Relaxed surfaces of Th5K2LaO11N (P-3m1)

Miller indices refer to the conventional cell with roughly a = 7.7 Å, c = 12.3 Å. A slab's termination, or an adsorbate's site, needn't be the most stable one. Unless it was free, the lattice is the bulk crystal's, which may come from another functional.

A (0001) slab (4 K, 2 La, 2 N, 22 O and 10 Th atoms), relaxed in r2SCAN with the first 12 atoms held:
40
Lattice="7.7141 0 0 -3.8571 6.6806 0 0 0 28.3925" pbc="T T F"
O 1.925 1.112 13.348
O 5.789 1.112 13.348
O 3.857 4.458 13.348
O 0 4.454 13.392
Th 0 0 14.196
Th 3.857 0 14.196
Th -1.929 3.34 14.196
Th 1.929 3.34 14.196
O 0 2.223 15.045
O 3.857 2.227 15
O -1.932 5.569 15.045
O 1.932 5.569 15.045
K -1.882 3.468 8.146
K 1.882 3.468 8.146
O 0 2.255 9.699
N 3.857 2.315 9.731
O -2.001 5.539 9.879
O 2.001 5.539 9.879
Th 1.954 1.113 10.847
Th 5.76 1.113 10.847
Th 3.857 4.449 10.939
La 0 4.475 10.974
O 0 0.059 11.697
O 3.857 0.082 11.705
O 1.955 3.281 11.743
O 5.759 3.281 11.743
O 3.857 0.018 16.652
O 0 0.053 16.652
O -1.904 3.301 16.686
O 1.904 3.301 16.686
Th 0 2.275 17.55
La 3.857 2.25 17.505
Th -1.907 5.536 17.457
Th 1.907 5.536 17.457
N 0 4.505 18.516
O 3.857 4.618 18.519
O 1.841 0.941 18.717
O 5.873 0.941 18.717
K 0 6.672 20.247
K 3.857 6.56 20.284

A (01-12) slab (12 K, 6 La, 6 N, 66 O and 30 Th atoms), relaxed in r2SCAN:
120
Lattice="7.7141 0 0 0 18.4702 0 0 0 29.4776" pbc="T T F"
Th 5.784 2.548 7.802
O 4.115 3.749 7.779
O 7.465 3.726 7.794
K 5.768 11.471 7.832
O 0.037 6.778 8.228
O 3.817 6.819 8.241
Th 1.889 8.129 8.512
O 3.975 9.606 8.507
Th 5.811 8.024 8.562
N 7.64 9.62 8.594
O 5.827 0.658 9.25
O 1.918 0.526 9.57
O 5.776 3.413 9.833
Th 0.047 4.918 9.773
Th 3.805 4.933 9.754
La 3.832 17.612 9.773
Th 0.04 17.665 9.76
O 1.932 3.62 9.965
O 1.854 16.219 10.017
O 5.908 16.291 10.003
O 5.783 6.264 10.104
O 1.925 6.374 10.099
K 0.026 14.115 10.337
K 3.791 14.101 10.347
O 1.911 9.033 10.585
O 5.803 8.972 10.645
Th 0 10.406 10.811
La 3.854 10.402 10.84
O 5.858 12.057 10.792
O 1.852 12.062 10.979
Th 1.913 1.9 11.473
Th 5.806 1.813 11.626
N 7.658 0.181 11.726
O 7.679 3.105 11.728
O 3.917 0.185 11.775
O 3.893 3.106 11.757
O 0.005 5.905 12.065
O 3.848 5.862 12.092
Th 1.927 7.272 12.318
Th 5.782 7.256 12.323
O 0.012 8.682 12.546
O 3.843 8.641 12.575
K 1.892 16.489 12.732
K 5.823 16.486 12.714
O 3.879 11.421 13.035
O 7.675 11.409 13.014
O 7.708 14.297 13.174
Th 1.948 12.768 13.255
Th 5.753 12.79 13.256
N 3.856 14.331 13.276
La 0.009 4.231 13.821
O 5.708 2.513 13.89
O 2.014 2.569 13.871
Th 3.845 4.227 13.871
O 1.948 5.57 14.065
O 5.763 5.556 14.078
O 1.918 8.272 14.546
O 5.786 8.261 14.519
K 0.042 0.43 14.739
K 3.83 0.43 14.739
Th 3.857 9.665 14.739
Th 7.705 9.665 14.739
O 1.918 11.059 14.932
O 5.786 11.07 14.959
O 1.948 13.761 15.412
O 5.763 13.774 15.399
Th 3.845 15.104 15.607
O 2.014 16.762 15.607
O 5.708 16.817 15.587
La 0.009 15.1 15.657
N 3.856 5 16.201
Th 5.753 6.541 16.222
Th 1.948 6.563 16.222
O 7.708 5.034 16.304
O 3.879 7.91 16.443
O 7.675 7.922 16.464
K 1.892 2.841 16.745
K 5.823 2.845 16.764
O 0.012 10.649 16.932
O 3.843 10.69 16.903
Th 1.927 12.059 17.16
Th 5.782 12.075 17.155
O 0.005 13.426 17.413
O 3.848 13.469 17.386
O 3.917 0.676 17.702
O 3.893 16.225 17.72
O 7.679 16.226 17.749
N 7.658 0.68 17.751
Th 5.806 17.518 17.851
Th 1.913 17.431 18.005
O 1.852 7.269 18.499
La 3.854 8.929 18.637
O 5.858 7.273 18.686
Th 0 8.925 18.667
O 5.803 10.359 18.832
O 1.911 10.298 18.893
K 0.026 5.216 19.141
K 3.791 5.23 19.13
O 1.925 12.957 19.379
O 5.783 13.067 19.374
O 5.908 3.04 19.475
O 1.854 3.112 19.46
O 1.932 15.711 19.512
O 5.776 15.918 19.645
Th 0.04 1.666 19.718
La 3.832 1.719 19.704
Th 0.047 14.413 19.704
Th 3.805 14.398 19.724
O 1.918 0.334 19.908
O 5.827 0.203 20.227
N 7.64 9.711 20.884
Th 5.811 11.307 20.916
O 3.975 9.725 20.971
Th 1.889 11.202 20.965
O 3.817 12.512 21.237
O 0.037 12.553 21.249
K 5.768 7.86 21.646
O 4.115 15.582 21.698
O 7.465 15.605 21.684
Th 5.784 16.783 21.676

A (0001) slab (4 K, 2 La, 2 N, 22 O and 10 Th atoms), relaxed in r2SCAN with the first 16 atoms held:
40
Lattice="7.7141 0 0 -3.8571 6.6806 0 0 0 26.7936" pbc="T T F"
O 0 0 11.116
O -1.911 3.351 11.119
O 1.911 3.351 11.119
O 0 6.66 11.119
La 3.857 2.227 11.914
Th 0 2.258 11.942
Th -1.902 5.552 11.942
Th 1.902 5.552 11.942
N 0 4.454 13.022
O 1.837 1.061 13.067
O 5.877 1.061 13.067
O 3.857 4.559 13.067
K 0 0 15.045
K 3.857 0 15.045
K -1.929 3.34 15.045
K 1.929 3.34 15.045
O 1.922 1.11 7.862
O 5.792 1.11 7.862
O 0 4.454 7.86
O 3.857 4.461 7.862
Th 0 0 8.688
Th 3.857 0.003 8.676
Th 1.931 3.339 8.676
Th 5.783 3.339 8.676
O 0 2.231 9.541
O 3.857 2.227 9.499
O -1.925 5.565 9.541
O 1.925 5.565 9.541
O 0 2.138 17.005
N 3.857 2.227 17.02
O -2.006 5.612 17.005
O 2.006 5.612 17.005
Th 1.957 1.13 18.133
Th 5.757 1.13 18.133
Th 3.857 4.421 18.133
La 0 4.454 18.249
O 0 0 18.936
O 3.857 0.055 18.955
O 1.976 3.313 18.955
O 5.738 3.313 18.955

A (01-11) slab (8 K, 4 La, 4 N, 44 O and 20 Th atoms), relaxed in r2SCAN with the first 36 atoms held:
80
Lattice="7.7141 0 0 -3.8571 14.3964 0 0 0 26.7988" pbc="T T F"
O 0 0.28 11.319
O 3.857 0.321 11.301
La 0 4.942 11.395
Th 3.857 4.953 11.354
Th 1.929 1.55 11.915
Th 5.786 1.55 11.915
O 2.02 6.504 11.893
O 5.694 6.504 11.893
K 0 8.748 11.915
K 3.857 8.748 11.915
O -2.02 10.993 11.936
O 2.02 10.993 11.936
La 0 12.555 12.434
O 0 2.779 12.528
O 3.857 2.82 12.51
Th 3.857 12.544 12.475
O -1.947 13.78 13.061
O 1.947 13.78 13.061
O 3.857 5.268 13.738
O 0 5.281 13.755
O 1.932 1.833 14.283
O 5.782 1.833 14.283
Th 1.902 6.524 14.354
Th 5.812 6.524 14.354
O 3.857 7.98 14.711
N 0 7.99 14.826
Th 0 3.1 14.873
Th 3.857 3.1 14.873
K -1.929 10.298 14.873
K 1.929 10.298 14.873
N 3.857 12.607 14.921
O 0 12.616 15.035
Th -1.955 14.073 15.393
Th 1.955 14.073 15.393
O 1.932 4.367 15.464
O 5.782 4.367 15.464
O 0 2.121 7.827
O 3.857 2.101 7.81
O -1.929 13.104 8.305
O 1.929 13.104 8.305
Th 1.957 3.33 8.498
Th 5.757 3.33 8.498
K -1.927 7.293 8.837
K 1.927 7.293 8.837
O 0 4.783 8.862
Th 0 14.339 8.917
Th 3.857 14.337 8.914
N 3.857 4.795 8.956
N 0 9.647 9.285
O 3.857 9.62 9.289
O 1.927 1.224 9.549
O 5.787 1.224 9.549
Th -1.891 10.987 9.531
Th 1.891 10.987 9.531
O 0 12.295 10.1
O 3.857 12.285 10.118
O 1.941 3.67 10.745
O 5.773 3.67 10.745
O 0 0.955 16.034
O 3.857 0.98 16.024
O 1.929 6.765 16.668
O 5.785 6.765 16.668
O 3.857 3.425 17.21
O 0 3.464 17.237
Th 0 8.071 17.191
La 3.857 8.042 17.299
O -1.826 9.507 17.472
O 1.826 9.507 17.472
K 3.857 11.717 17.811
K 0 11.763 17.834
O -1.808 14.15 17.792
O 1.808 14.15 17.792
Th 1.928 4.714 17.875
Th 5.786 4.714 17.875
Th 3.857 1.344 18.269
La 0 1.368 18.336
O 0 5.941 18.482
O 3.857 5.892 18.511
O 2.006 2.518 18.973
O 5.708 2.518 18.973

A (01-11) slab (12 K, 6 La, 6 N, 66 O and 30 Th atoms), relaxed in r2SCAN with the first 52 atoms held:
120
Lattice="7.7141 0 0 -3.8571 14.3964 0 0 0 32.7165" pbc="T T F"
La 0 12.555 12.434
O 0 2.779 12.528
O 3.857 2.82 12.51
Th 3.857 12.544 12.475
O -1.947 13.78 13.061
O 1.947 13.78 13.061
O 3.857 5.268 13.738
O 0 5.281 13.755
O 1.932 1.833 14.283
O 5.782 1.833 14.283
Th 1.902 6.524 14.354
Th 5.812 6.524 14.354
O 3.857 7.98 14.711
N 0 7.99 14.826
Th 0 3.1 14.873
Th 3.857 3.1 14.873
K -1.929 10.298 14.873
K 1.929 10.298 14.873
N 3.857 12.607 14.921
O 0 12.616 15.035
Th -1.955 14.073 15.393
Th 1.955 14.073 15.393
O 1.932 4.367 15.464
O 5.782 4.367 15.464
O 0 0.92 15.992
O 3.857 0.932 16.009
O 1.911 6.816 16.686
O 5.804 6.816 16.686
O 0 3.421 17.219
O 3.857 3.38 17.236
La 3.857 8.042 17.313
Th 0 8.053 17.272
Th 1.929 4.65 17.832
Th 5.786 4.65 17.832
O -1.837 9.604 17.811
O 1.837 9.604 17.811
K 0 11.848 17.832
K 3.857 11.848 17.832
O -1.837 14.093 17.854
O 1.837 14.093 17.854
Th 3.857 1.248 18.392
La 0 1.259 18.352
O 0 5.92 18.428
O 3.857 5.879 18.446
O 1.947 2.484 18.979
O 5.768 2.484 18.979
O 0 8.368 19.656
O 3.857 8.381 19.672
O 1.925 4.933 20.2
O 5.789 4.933 20.2
Th -1.955 9.624 20.272
Th 1.955 9.624 20.272
O 0 2.12 7.806
O 3.857 2.099 7.79
O -1.928 13.094 8.283
O 1.928 13.094 8.283
Th 1.958 3.322 8.484
Th 5.757 3.322 8.484
O 0 4.786 8.849
K -1.93 7.293 8.796
K 1.93 7.293 8.796
N 3.857 4.795 8.94
Th 0 14.334 8.89
Th 3.857 14.331 8.887
N 0 9.641 9.269
O 3.857 9.614 9.275
O 1.927 1.217 9.526
O 5.788 1.217 9.526
Th -1.89 10.988 9.515
Th 1.89 10.988 9.515
O 0 12.292 10.091
O 3.857 12.28 10.11
O 1.941 3.657 10.729
O 5.773 3.657 10.729
O 3.857 0.32 11.245
O 0 0.277 11.261
Th 3.857 4.957 11.333
La 0 4.956 11.357
Th 1.927 1.532 11.902
Th 5.787 1.532 11.902
O 2.019 6.479 11.861
O 5.695 6.479 11.861
K 0 8.721 11.896
K 3.857 8.73 11.873
O -2.012 11.005 11.911
O 2.012 11.005 11.911
O 0 11.084 20.677
N 3.857 11.073 20.737
Th 0 6.234 20.792
Th 3.857 6.214 20.817
K -1.927 13.398 20.788
K 1.927 13.398 20.788
N 3.857 1.332 20.874
O 0 1.347 20.988
Th 1.96 2.779 21.338
Th 5.754 2.779 21.338
O -1.933 7.475 21.435
O 1.933 7.475 21.435
O 0 4.104 21.956
O 3.857 4.074 21.974
O -1.93 9.874 22.589
O 1.93 9.874 22.589
O 0 6.545 23.141
Th 3.857 11.175 23.117
O 3.857 6.575 23.183
La 0 11.15 23.223
O -2.039 12.616 23.391
O 2.039 12.616 23.391
K 3.857 0.425 23.748
O 1.809 2.862 23.725
O 5.905 2.862 23.725
K 0 0.473 23.768
Th -1.928 7.827 23.819
Th 1.928 7.827 23.819
Th 0 4.462 24.195
La 3.857 4.483 24.276
O 0 9.01 24.448
O 3.857 9.065 24.418
O 1.849 5.633 24.91
O 5.865 5.633 24.91
